Relaxed structures from a DFT study of In on Si's site at the 90° Shockley partial in Si (Fd-3m)

They can include metastable forms and reference structures, such as a clean host or a free molecule. Learned potentials proposed many of the starting structures, and made any amorphous part.

The defect in the dipole's cell (InSi575, charge -1), relaxed in r2SCAN:
576
Lattice="18.8433 -18.9121 -0.0004 21.0148 18.9121 -0.0003 0 0 15.3992" pbc="T T T"
Si 16.457 -12.99 0.048
Si 23.083 -12.992 0.043
Si 18.671 -12.202 0.04
Si 25.255 -12.157 0.035
Si 11.928 -9.85 0.032
Si 14.167 -9.048 -0.001
Si 7.474 -6.655 0.05
Si 9.704 -5.787 0.045
Si 30.71 5.803 0.05
Si 32.947 6.664 0.048
Si 26.255 9.057 -0.001
Si 28.494 9.858 0.03
Si 15.173 12.155 0.037
Si 21.752 12.212 0.037
Si 17.34 13.005 0.04
Si 23.967 12.999 0.047
Si 21.007 -16.152 0.101
Si 16.554 -15.351 0.095
Si 9.695 -3.371 0.066
Si 31.767 -2.87 0.102
Si 5.065 -2.747 0.107
Si 35.359 2.752 0.102
Si 8.648 2.898 0.126
Si 30.718 3.392 0.071
Si 4.34 3.568 0.101
Si 17.236 15.36 0.09
Si 23.869 15.359 0.091
Si 19.417 16.161 0.1
Si 37.969 -0.392 0.202
Si 2.482 0.403 0.192
Si 4.739 -0.391 0.259
Si 35.717 0.399 0.253
Si 9.092 0.62 0.53
Si 31.325 -0.597 0.568
Si 29.047 -0.609 1.442
Si 11.36 0.629 1.42
Si 15.742 -0.396 1.687
Si 24.642 0.407 1.717
Si 26.369 -5.923 1.842
Si 26.429 -3.585 1.805
Si 13.147 -3.473 1.821
Si 19.895 -3.542 1.826
Si 28.643 -2.896 1.787
Si 15.447 -2.741 1.816
Si 22.13 -2.737 1.818
Si 22.391 -0.386 1.765
Si 18.005 0.393 1.75
Si 18.286 2.741 1.811
Si 24.967 2.752 1.823
Si 11.776 2.91 1.781
Si 20.522 3.549 1.824
Si 27.269 3.489 1.832
Si 13.99 3.596 1.798
Si 14.054 5.934 1.839
Si 15.293 -9.84 1.928
Si 21.947 -9.843 1.916
Si 28.521 -9.796 1.862
Si 17.524 -9.055 1.916
Si 24.143 -9.036 1.905
Si 30.737 -6.784 1.856
Si 17.557 -6.692 1.874
Si 24.164 -6.692 1.864
Si 13.083 -5.853 1.877
Si 19.789 -5.901 1.866
Si 20.631 5.909 1.863
Si 27.335 5.868 1.884
Si 16.261 6.698 1.863
Si 22.865 6.7 1.873
Si 9.687 6.8 1.857
Si 16.284 9.04 1.905
Si 22.898 9.063 1.914
Si 11.905 9.812 1.862
Si 25.13 9.848 1.928
Si 18.478 9.855 1.913
Si 17.7 -16.142 2.024
Si 19.896 -15.348 2.02
Si 13.09 -13.02 1.978
Si 19.788 -12.993 1.97
Si 15.316 -12.211 1.965
Si 21.985 -12.197 1.962
Si 10.813 -9.023 1.957
Si 10.826 -6.619 1.959
Si 32.916 -5.977 1.958
Si 6.317 -5.884 1.979
Si 32.848 -3.643 2.016
Si 6.244 -3.512 2.018
Si 34.981 -2.756 2.027
Si 8.465 -2.648 2.027
Si 31.956 2.651 2.022
Si 5.44 2.77 2.036
Si 34.178 3.518 2.012
Si 7.568 3.662 2.038
Si 7.509 5.994 1.965
Si 29.593 6.637 1.962
Si 29.607 9.04 1.96
Si 18.44 12.21 1.957
Si 25.106 12.219 1.965
Si 20.639 13.003 1.969
Si 20.533 15.358 2.016
Si 22.731 16.152 2.025
Si 1.423 -0.398 2.118
Si 39.034 0.411 2.117
Si 34.621 -0.407 2.193
Si 5.81 0.423 2.207
Si 8.088 -0.31 2.388
Si 32.333 0.315 2.413
Si 12.372 -0.304 3.416
Si 28.045 0.313 3.44
Si 25.748 -0.394 3.6
Si 14.665 0.406 3.587
Si 29.648 -3.744 3.736
Si 16.548 -3.539 3.748
Si 23.201 -3.529 3.745
Si 18.809 -2.752 3.747
Si 25.423 -2.739 3.722
Si 12.023 -2.645 3.738
Si 19.073 -0.4 3.687
Si 21.324 0.409 3.694
Si 14.997 2.749 3.715
Si 28.397 2.657 3.745
Si 21.605 2.76 3.748
Si 17.221 3.534 3.739
Si 10.773 3.759 3.732
Si 18.638 -9.841 3.846
Si 25.227 -9.822 3.834
Si 14.167 -9.048 3.848
Si 20.853 -9.048 3.835
Si 27.424 -9.047 3.789
Si 14.196 -6.667 3.807
Si 20.884 -6.689 3.795
Si 27.426 -6.727 3.771
Si 29.645 -6.049 3.771
Si 16.45 -5.902 3.793
Si 23.098 -5.886 3.785
Si 23.867 3.55 3.753
Si 17.327 5.888 3.78
Si 23.969 5.913 3.796
Si 10.78 6.064 3.77
Si 12.999 6.741 3.768
Si 19.54 6.698 3.792
Si 26.223 6.68 3.812
Si 13.002 9.061 3.788
Si 19.572 9.057 3.832
Si 15.199 9.836 3.83
Si 21.787 9.85 3.845
Si 16.556 -15.35 3.939
Si 16.456 -12.99 3.896
Si 23.086 -12.99 3.893
Si 18.671 -12.202 3.888
Si 25.258 -12.156 3.884
Si 11.929 -9.849 3.881
Si 7.472 -6.65 3.9
Si 9.704 -5.785 3.895
Si 9.694 -3.37 3.916
Si 35.359 2.756 3.95
Si 30.731 3.381 3.91
Si 30.717 5.798 3.894
Si 32.949 6.664 3.897
Si 26.253 9.06 3.851
Si 28.491 9.866 3.881
Si 15.167 12.171 3.877
Si 21.755 12.21 3.886
Si 17.341 13.004 3.888
Si 23.97 12.998 3.897
Si 17.238 15.357 3.942
Si 23.872 15.358 3.94
Si 19.417 16.162 3.947
Si 21.013 -16.15 3.952
Si 31.778 -2.887 3.965
Si 5.068 -2.748 3.957
Si 37.95 -0.392 4.039
Si 2.5 0.406 4.042
Si 8.647 2.898 3.976
Si 4.344 3.57 3.951
Si 4.75 -0.391 4.11
Si 35.688 0.399 4.097
Si 31.332 -0.611 4.384
Si 9.089 0.619 4.381
Si 29.064 -0.615 5.294
Si 11.358 0.628 5.271
Si 15.737 -0.395 5.538
Si 28.65 -2.898 5.64
Si 22.413 -0.385 5.606
Si 17.996 0.394 5.602
Si 24.679 0.404 5.551
Si 11.776 2.91 5.631
Si 13.99 3.596 5.648
Si 28.522 -9.796 5.712
Si 30.739 -6.785 5.708
Si 17.559 -6.691 5.723
Si 24.166 -6.691 5.714
Si 13.083 -5.852 5.727
Si 19.791 -5.9 5.715
Si 26.372 -5.921 5.692
Si 26.434 -3.582 5.655
Si 13.146 -3.472 5.671
Si 19.899 -3.541 5.675
Si 15.445 -2.741 5.666
Si 22.136 -2.735 5.667
Si 18.283 2.742 5.663
Si 24.974 2.75 5.67
Si 27.276 3.482 5.679
Si 20.519 3.551 5.676
Si 14.053 5.935 5.689
Si 20.63 5.91 5.714
Si 27.338 5.864 5.73
Si 16.262 6.696 5.707
Si 22.863 6.701 5.726
Si 9.687 6.8 5.707
Si 16.285 9.037 5.744
Si 11.905 9.811 5.712
Si 13.092 -13.017 5.828
Si 19.789 -12.991 5.819
Si 15.319 -12.209 5.815
Si 21.986 -12.196 5.811
Si 15.294 -9.838 5.777
Si 21.949 -9.842 5.765
Si 17.526 -9.054 5.765
Si 10.813 -9.022 5.806
Si 24.144 -9.035 5.755
Si 10.825 -6.618 5.808
Si 32.92 -5.982 5.81
Si 6.317 -5.884 5.832
Si 7.509 5.994 5.816
Si 29.594 6.641 5.802
Si 29.607 9.042 5.804
Si 22.897 9.064 5.767
Si 25.129 9.849 5.781
Si 18.478 9.853 5.762
Si 18.442 12.208 5.806
Si 25.105 12.219 5.818
Si 20.64 13.002 5.816
Si 17.7 -16.14 5.87
Si 19.896 -15.347 5.867
Si 32.857 -3.649 5.879
Si 6.244 -3.512 5.87
Si 34.988 -2.756 5.88
Si 8.465 -2.648 5.878
Si 39.039 0.413 5.946
Si 31.959 2.656 5.869
Si 5.441 2.77 5.887
Si 34.182 3.522 5.862
Si 7.569 3.662 5.889
Si 20.536 15.357 5.862
Si 22.733 16.152 5.871
Si 1.426 -0.398 5.953
Si 34.624 -0.407 6.049
Si 5.809 0.423 6.062
Si 8.088 -0.31 6.242
Si 32.334 0.314 6.229
Si 12.371 -0.304 7.267
Si 28.06 0.309 7.301
Si 14.664 0.406 7.438
Si 19.076 -0.4 7.53
Si 25.759 -0.394 7.452
Si 21.33 0.409 7.532
Si 27.424 -9.046 7.639
Si 20.886 -6.688 7.644
Si 27.428 -6.725 7.622
Si 29.648 -6.047 7.623
Si 16.451 -5.9 7.642
Si 23.1 -5.884 7.634
Si 29.655 -3.741 7.59
Si 16.55 -3.538 7.597
Si 23.205 -3.527 7.595
Si 18.811 -2.751 7.595
Si 25.429 -2.739 7.575
Si 12.022 -2.646 7.588
Si 14.996 2.75 7.566
Si 28.404 2.658 7.595
Si 21.607 2.76 7.595
Si 17.219 3.539 7.591
Si 23.87 3.547 7.6
Si 10.774 3.758 7.582
Si 17.324 5.895 7.632
Si 23.971 5.91 7.645
Si 10.78 6.062 7.62
Si 12.998 6.741 7.619
Si 19.538 6.7 7.644
Si 13.001 9.061 7.64
Si 16.461 -12.984 7.745
Si 23.084 -12.99 7.743
Si 18.675 -12.198 7.737
Si 25.256 -12.156 7.734
Si 11.93 -9.844 7.729
Si 18.64 -9.838 7.695
Si 25.227 -9.822 7.684
Si 14.17 -9.045 7.697
Si 20.855 -9.046 7.685
Si 14.197 -6.665 7.656
Si 9.704 -5.787 7.746
Si 30.731 3.411 7.744
Si 30.716 5.814 7.734
Si 26.227 6.674 7.661
Si 32.952 6.671 7.747
Si 19.57 9.059 7.684
Si 26.255 9.056 7.7
Si 15.205 9.817 7.672
Si 21.785 9.852 7.696
Si 28.494 9.859 7.732
Si 15.179 12.144 7.715
Si 21.752 12.213 7.738
Si 17.344 13.001 7.736
Si 23.967 13 7.748
Si 21.008 -16.151 7.801
Si 16.561 -15.344 7.787
Si 7.473 -6.655 7.751
Si 9.694 -3.371 7.766
Si 31.786 -2.883 7.82
Si 5.065 -2.747 7.808
Si 35.368 2.764 7.798
Si 8.648 2.897 7.827
Si 4.34 3.569 7.801
Si 17.244 15.355 7.794
Si 23.868 15.36 7.792
Si 19.422 16.16 7.793
Si 37.978 -0.39 7.871
Si 2.481 0.403 7.894
Si 35.738 0.411 7.923
Si 4.738 -0.391 7.961
Si 31.349 -0.599 8.213
Si 9.091 0.619 8.232
Si 11.359 0.629 9.122
Si 29.086 -0.616 9.16
Si 15.741 -0.395 9.387
Si 22.406 -0.384 9.448
Si 18.003 0.394 9.45
Si 24.664 0.403 9.391
Si 26.372 -5.922 9.543
Si 26.441 -3.583 9.507
Si 13.147 -3.473 9.521
Si 19.9 -3.539 9.523
Si 28.658 -2.9 9.497
Si 15.447 -2.741 9.515
Si 22.135 -2.734 9.514
Si 18.285 2.743 9.511
Si 24.974 2.747 9.517
Si 11.776 2.911 9.481
Si 20.521 3.55 9.524
Si 27.278 3.475 9.531
Si 13.99 3.597 9.499
Si 14.053 5.936 9.539
Si 15.3 -9.828 9.627
Si 21.948 -9.843 9.615
Si 28.52 -9.798 9.562
Si 17.53 -9.048 9.615
Si 24.143 -9.036 9.605
Si 30.736 -6.782 9.564
Si 17.561 -6.687 9.572
Si 24.166 -6.692 9.564
Si 32.932 -6.015 9.639
Si 13.084 -5.853 9.577
Si 19.793 -5.898 9.564
Si 20.631 5.909 9.563
Si 27.341 5.857 9.581
Si 16.26 6.702 9.562
Si 22.864 6.7 9.574
Si 9.686 6.798 9.556
Si 16.282 9.045 9.603
Si 22.897 9.063 9.615
Si 11.902 9.814 9.563
Si 25.129 9.848 9.629
Si 18.476 9.856 9.614
Si 17.694 -16.141 9.723
Si 19.891 -15.349 9.718
Si 13.106 -12.996 9.677
Si 19.787 -12.993 9.669
Si 15.329 -12.195 9.665
Si 21.984 -12.198 9.661
Si 10.814 -9.024 9.657
Si 10.826 -6.62 9.658
Si 6.317 -5.885 9.681
Si 32.875 -3.699 9.705
Si 6.243 -3.513 9.72
Si 34.983 -2.752 9.719
Si 8.464 -2.648 9.728
Si 31.979 2.712 9.677
Si 5.438 2.769 9.736
Si 34.194 3.553 9.706
Si 7.567 3.661 9.738
Si 7.508 5.992 9.665
Si 29.6 6.628 9.66
Si 29.609 9.032 9.658
Si 18.438 12.211 9.66
Si 25.105 12.219 9.666
Si 20.636 13.006 9.669
Si 20.53 15.362 9.717
Si 22.728 16.153 9.724
Si 1.409 -0.398 9.813
Si 34.667 -0.39 9.848
Si 39.014 0.409 9.811
Si 5.806 0.422 9.909
Si 32.442 0.409 9.95
Si 8.086 -0.311 10.09
Si 12.373 -0.304 11.116
Si 28.042 0.299 11.165
Si 25.746 -0.394 11.286
Si 14.666 0.406 11.287
Si 16.551 -3.538 11.446
Si 23.203 -3.529 11.442
Si 18.812 -2.751 11.445
Si 25.425 -2.74 11.422
Si 12.023 -2.646 11.438
Si 19.08 -0.4 11.381
Si 21.334 0.408 11.383
Si 28.408 2.643 11.442
Si 14.997 2.749 11.415
Si 21.609 2.759 11.445
Si 17.22 3.538 11.44
Si 23.873 3.545 11.448
Si 10.773 3.759 11.432
Si 18.639 -9.84 11.545
Si 25.221 -9.83 11.535
Si 27.416 -9.057 11.489
Si 14.17 -9.046 11.548
Si 20.853 -9.048 11.535
Si 14.197 -6.666 11.506
Si 20.884 -6.689 11.493
Si 27.416 -6.742 11.472
Si 29.626 -6.05 11.477
Si 16.452 -5.9 11.493
Si 23.098 -5.886 11.483
Si 29.65 -3.749 11.452
Si 17.325 5.894 11.481
Si 23.972 5.909 11.494
Si 10.78 6.064 11.47
Si 12.998 6.743 11.469
Si 19.539 6.7 11.493
Si 26.227 6.675 11.508
Si 13.001 9.063 11.489
Si 19.57 9.059 11.534
Si 26.255 9.056 11.549
Si 15.2 9.835 11.533
Si 21.785 9.852 11.545
Si 16.551 -15.348 11.64
Si 16.457 -12.986 11.597
Si 23.081 -12.994 11.593
Si 18.672 -12.201 11.589
Si 25.252 -12.162 11.584
Si 11.93 -9.848 11.58
Si 7.473 -6.655 11.6
Si 9.704 -5.787 11.595
Si 9.694 -3.371 11.616
Si 31.805 -2.984 11.623
Si 30.746 3.362 11.604
Si 30.724 5.783 11.592
Si 32.951 6.667 11.597
Si 28.494 9.858 11.581
Si 15.167 12.168 11.583
Si 21.752 12.212 11.587
Si 17.336 13.01 11.589
Si 23.967 12.999 11.597
Si 17.232 15.366 11.644
Si 23.869 15.359 11.641
Si 19.411 16.166 11.649
Si 21.005 -16.152 11.652
Si 5.065 -2.747 11.657
Si 37.932 -0.388 11.744
Si 2.483 0.403 11.743
Si 35.352 2.765 11.65
Si 8.647 2.898 11.676
Si 4.338 3.566 11.65
Si 4.74 -0.391 11.809
Si 35.67 0.406 11.798
In 31.35 -0.516 12.071
Si 9.09 0.619 12.08
Si 11.359 0.629 12.971
Si 28.947 -0.596 13.096
Si 15.742 -0.396 13.237
Si 24.675 0.401 13.244
Si 28.618 -2.89 13.343
Si 22.412 -0.385 13.301
Si 18.004 0.394 13.299
Si 11.776 2.911 13.33
Si 13.99 3.597 13.348
Si 28.52 -9.797 13.412
Si 30.737 -6.783 13.407
Si 17.56 -6.689 13.423
Si 24.155 -6.702 13.415
Si 13.084 -5.853 13.427
Si 19.792 -5.899 13.414
Si 26.356 -5.935 13.391
Si 26.422 -3.603 13.355
Si 13.147 -3.473 13.371
Si 19.901 -3.54 13.373
Si 15.447 -2.741 13.365
Si 22.136 -2.735 13.364
Si 18.286 2.743 13.361
Si 24.977 2.747 13.367
Si 20.522 3.549 13.373
Si 27.279 3.48 13.371
Si 14.053 5.935 13.388
Si 20.631 5.909 13.413
Si 27.34 5.861 13.428
Si 16.26 6.701 13.411
Si 22.865 6.7 13.423
Si 9.686 6.799 13.407
Si 11.903 9.813 13.413
Si 13.1 -13.005 13.527
Si 19.785 -12.995 13.52
Si 15.324 -12.201 13.517
Si 21.981 -12.201 13.511
Si 15.298 -9.833 13.478
Si 21.943 -9.848 13.466
Si 17.528 -9.05 13.465
Si 10.814 -9.025 13.507
Si 24.137 -9.043 13.455
Si 10.826 -6.62 13.508
Si 32.922 -5.99 13.525
Si 6.317 -5.885 13.53
Si 7.508 5.993 13.515
Si 29.599 6.627 13.503
Si 16.282 9.045 13.452
Si 29.61 9.032 13.505
Si 22.898 9.063 13.465
Si 25.13 9.848 13.478
Si 18.476 9.857 13.462
Si 18.437 12.213 13.506
Si 25.105 12.219 13.516
Si 20.636 13.005 13.517
Si 17.692 -16.142 13.574
Si 19.889 -15.351 13.568
Si 32.851 -3.665 13.569
Si 6.243 -3.513 13.569
Si 34.971 -2.748 13.58
Si 8.464 -2.648 13.577
Si 31.975 2.686 13.6
Si 5.438 2.769 13.586
Si 34.189 3.539 13.57
Si 7.567 3.661 13.588
Si 20.53 15.361 13.565
Si 22.728 16.153 13.573
Si 1.41 -0.398 13.659
Si 39.017 0.41 13.658
Si 34.619 -0.394 13.77
Si 5.806 0.422 13.758
Si 8.086 -0.31 13.94
Si 32.421 0.438 14.138
Si 12.373 -0.304 14.965
Si 27.963 0.325 15.03
Si 14.667 0.406 15.136
Si 19.08 -0.401 15.23
Si 25.702 -0.394 15.177
Si 21.335 0.407 15.233
Si 27.422 -9.047 15.339
Si 20.881 -6.691 15.345
Si 27.424 -6.727 15.319
Si 29.643 -6.045 15.32
Si 16.451 -5.902 15.343
Si 23.094 -5.888 15.335
Si 29.639 -3.739 15.281
Si 16.55 -3.539 15.296
Si 23.196 -3.532 15.296
Si 18.812 -2.752 15.294
Si 25.415 -2.745 15.272
Si 12.024 -2.646 15.287
Si 14.997 2.749 15.265
Si 28.384 2.661 15.301
Si 21.61 2.759 15.294
Si 17.22 3.538 15.289
Si 23.872 3.546 15.297
Si 10.773 3.759 15.281
Si 17.325 5.894 15.331
Si 23.972 5.91 15.343
Si 10.78 6.063 15.319
Si 12.999 6.741 15.318
Si 19.539 6.7 15.342
Si 13.002 9.061 15.338
Si 18.637 -9.842 15.396
Si 25.226 -9.824 15.384
Si 20.851 -9.049 15.386
Si 14.196 -6.667 15.356
Si 26.227 6.676 15.357
Si 19.57 9.059 15.382
Si 15.203 9.825 15.387
Si 21.786 9.852 15.394
